Relaxed structures from a DFT study of the aqueous equilibrium [Ru(H2O)6]²⁺ ⇌ [Ru(OH)(H2O)5]⁺ + H⁺

They can include metastable forms and fragments. Learned potentials proposed many of the starting structures.

A dissolved species (12 H, 6 O and 1 Ru atoms, charge +2, singlet), relaxed in B3LYP-D4 in a continuum of water:
19
pbc="F F F"
Ru -0.001 0.001 0
O -1.877 0.355 0.958
O 0.707 1.941 0.548
O 0.716 -0.838 1.829
O -0.709 -1.938 -0.547
O -0.718 0.841 -1.828
O 1.875 -0.35 -0.957
H 2.582 0.245 -0.654
H -0.169 0.617 -2.598
H -2.24 1.243 0.8
H 0.324 2.657 0.014
H 0.182 -0.594 2.604
H -0.331 -2.654 -0.009
H -0.525 -2.187 -1.468
H 1.625 -0.581 2.055
H -2.576 -0.259 0.676
H -1.618 0.563 -2.067
H 0.527 2.187 1.471
H 2.225 -1.247 -0.824

A dissolved species (12 H, 6 O and 1 Ru atoms, charge +2, singlet), relaxed in B3LYP-D4 in a continuum of water:
19
pbc="F F F"
Ru -0.03 0.046 0.049
O -0.396 -1.505 1.47
O 1.778 0.652 1.011
O -1.136 1.385 1.295
O 1.119 -1.316 -1.128
O -1.855 -0.501 -0.911
O 0.28 1.614 -1.366
H 1.672 0.875 1.951
H -1.821 -0.484 -1.883
H 0.358 -2.104 1.605
H 1.481 -0.918 -1.938
H 0.042 1.386 -2.281
H -2.097 1.325 1.156
H -0.619 -1.175 2.356
H 0.619 -2.093 -1.431
H 2.475 -0.025 0.988
H -0.918 2.321 1.15
H 1.204 1.915 -1.411
H -2.153 -1.397 -0.682

A dissolved species (12 H, 6 O and 1 Ru atoms, charge +2, singlet), relaxed in B3LYP-D4 in a continuum of water:
19
pbc="F F F"
Ru 0.001 0 -0.001
O -0.649 -1.916 -0.685
O 1.944 -0.757 0.462
O 0.65 1.916 0.684
O 0.621 0.562 -1.965
O -0.62 -0.561 1.964
O -1.942 0.758 -0.464
H -1.316 -1.873 -1.391
H 0.065 -2.47 -1.043
H 2.413 -1.139 -0.3
H 1.936 -1.46 1.133
H -0.064 2.474 1.033
H 1.311 1.873 1.396
H 0.977 -0.171 -2.495
H 1.317 1.241 -1.972
H -0.979 0.171 2.493
H -1.312 -1.243 1.971
H -2.421 1.119 0.3
H -1.932 1.475 -1.12

A dissolved species with 12 outer waters (36 H, 18 O and 1 Ru atoms, charge +2, singlet), relaxed in B3LYP-D4 in a continuum of water:
55
pbc="F F F"
Ru 0.58 0.087 0.161
O 0.33 -1.62 -1.127
O 2.165 -0.903 1.244
O 0.829 1.796 1.452
O 1.976 0.87 -1.277
O -0.818 -0.69 1.596
O -1.005 1.075 -0.915
H -0.079 -1.337 -1.992
H 1.17 -2.099 -1.332
H 2.996 -0.839 0.717
H 2.006 -1.878 1.346
H -0.011 2.283 1.646
H 1.219 1.514 2.319
H 2.831 0.384 -1.204
H 2.18 1.813 -1.083
H -1.673 -0.2 1.509
H -1.021 -1.634 1.406
H -1.828 1.021 -0.368
H -0.842 2.047 -1.026
O 2.061 3.429 -0.327
H 2.783 4.031 -0.091
H 1.773 2.982 0.505
O 2.023 0.593 3.542
H 2.237 -0.064 2.84
H 2.876 0.958 3.822
O -0.912 -0.502 -3.191
H -1.769 -0.938 -3.399
H -1.117 0.188 -2.522
O -0.57 3.755 -0.971
H 0.407 3.844 -0.87
H -0.831 4.334 -1.703
O -1.468 3.263 1.587
H -1.562 4.012 2.195
H -1.276 3.648 0.701
O 4.046 -0.816 -0.732
H 5.011 -0.799 -0.801
H 3.745 -1.701 -1.051
O -0.893 -3.257 0.647
H -1.606 -3.864 0.4
H -0.601 -2.802 -0.18
O -5.617 0.82 1.155
H -6.036 0.84 0.28
H -5.936 -0.004 1.557
O 1.737 -3.575 1.284
H 2.001 -4.153 2.016
H 0.76 -3.667 1.184
O -2.873 0.968 1.034
H -2.599 1.849 1.373
H -3.857 0.92 1.077
O 2.648 -3.077 -1.264
H 2.775 -3.822 -1.871
H 2.448 -3.467 -0.381
O -3.275 -1.814 -3.851
H -4.063 -1.249 -3.818
H -3.478 -2.548 -3.251

A dissolved species with 12 outer waters (36 H, 18 O and 1 Ru atoms, charge +2, singlet), relaxed in B3LYP-D4 in a continuum of water:
55
pbc="F F F"
Ru -0.198 -0.013 -0.362
O -0.966 -1.689 -1.474
O 1.743 -0.962 -0.217
O 0.563 1.678 0.742
O 0.413 0.944 -2.201
O -0.823 -0.959 1.467
O -2.138 0.893 -0.492
H -1.538 -1.436 -2.252
H -0.217 -2.219 -1.838
H 1.756 -1.747 -0.817
H 1.883 -1.309 0.698
H -0.195 2.257 0.992
H 0.977 1.424 1.609
H 0.958 0.359 -2.784
H 1.024 1.697 -1.977
H -1.138 -0.327 2.165
H -1.55 -1.61 1.291
H -2.213 1.626 0.164
H -2.278 1.298 -1.379
O 2.239 -0.557 -3.586
H 2.964 -0.2 -3.019
H 2.487 -0.372 -4.504
O 3.728 0.455 -1.512
H 4.635 0.234 -1.25
H 3.137 -0.057 -0.91
O -2.598 -0.992 -3.478
H -2.48 -0.013 -3.516
H -2.314 -1.318 -4.346
O 2.168 2.766 -1.243
H 2.893 2.106 -1.307
H 1.725 2.548 -0.394
O -1.852 2.703 1.51
H -1.807 2.151 2.331
H -2.223 3.562 1.758
O 1.412 -2.747 -2.233
H 1.761 -3.626 -2.442
H 1.777 -2.118 -2.902
O -2.602 -2.717 0.479
H -2.075 -2.547 -0.336
H -2.45 -3.649 0.697
O -1.307 0.865 3.393
H -0.348 0.971 3.57
H -1.735 0.612 4.246
O 1.617 -1.683 2.381
H 1.798 -2.536 2.803
H 0.646 -1.649 2.199
O -2.027 1.653 -3.112
H -1.055 1.554 -2.967
H -2.165 2.486 -3.586
O 1.479 0.926 3.176
H 2.234 1.351 3.609
H 1.716 -0.024 3.062
O -2.612 0.165 5.703
H -2.575 -0.788 5.884
H -2.254 0.579 6.505

A dissolved species with 12 outer waters (36 H, 18 O and 1 Ru atoms, charge +2, singlet), relaxed in B3LYP-D4 in a continuum of water:
55
pbc="F F F"
Ru 0.002 0.331 0.295
O -1.045 -1.447 -0.325
O 1.724 -0.856 0.811
O 1.043 2.123 0.889
O 0.747 0.537 -1.723
O -0.707 0.137 2.312
O -1.739 1.505 -0.178
H -1.793 -1.2 -0.932
H -0.492 -2.111 -0.813
H 2.172 -1.163 -0.012
H 1.49 -1.685 1.325
H 0.556 2.741 1.485
H 1.882 1.888 1.366
H 1.472 -0.117 -1.882
H 1.137 1.444 -1.834
H -1.39 0.824 2.492
H -1.148 -0.734 2.444
H -2.106 1.919 0.639
H -1.598 2.223 -0.845
O -0.226 3.954 2.519
H 0.211 4.073 3.378
H -0.259 4.841 2.126
O 2.487 -1.519 -1.718
H 1.864 -2.28 -1.826
H 3.307 -1.746 -2.182
O 1.072 -3.038 2.185
H 1.183 -3.804 1.581
H 0.1 -2.943 2.287
O -3.041 -0.373 -1.784
H -2.547 -0.095 -2.586
H -2.873 0.373 -1.169
O 3.184 1.048 2.109
H 2.83 0.227 1.692
H 4.046 1.2 1.691
O 1.421 3.149 -1.663
H 1.368 2.991 -0.695
H 0.5 3.373 -1.917
O -1.63 -2.408 2.134
H -2.475 -2.836 2.334
H -1.621 -2.213 1.166
O 0.487 -3.314 -1.585
H 0.09 -3.752 -2.353
H 0.74 -4.036 -0.958
O 1.299 -5.121 0.308
H 2.188 -5.485 0.162
H 0.737 -5.893 0.483
O -2.377 2.305 2.326
H -3.206 2.537 2.771
H -1.731 3.025 2.519
O -1.309 3.184 -2.272
H -1.957 3.854 -2.538
H -1.383 2.45 -2.927
O -1.247 0.765 -3.589
H -0.972 0.589 -4.501
H -0.465 0.559 -3.02
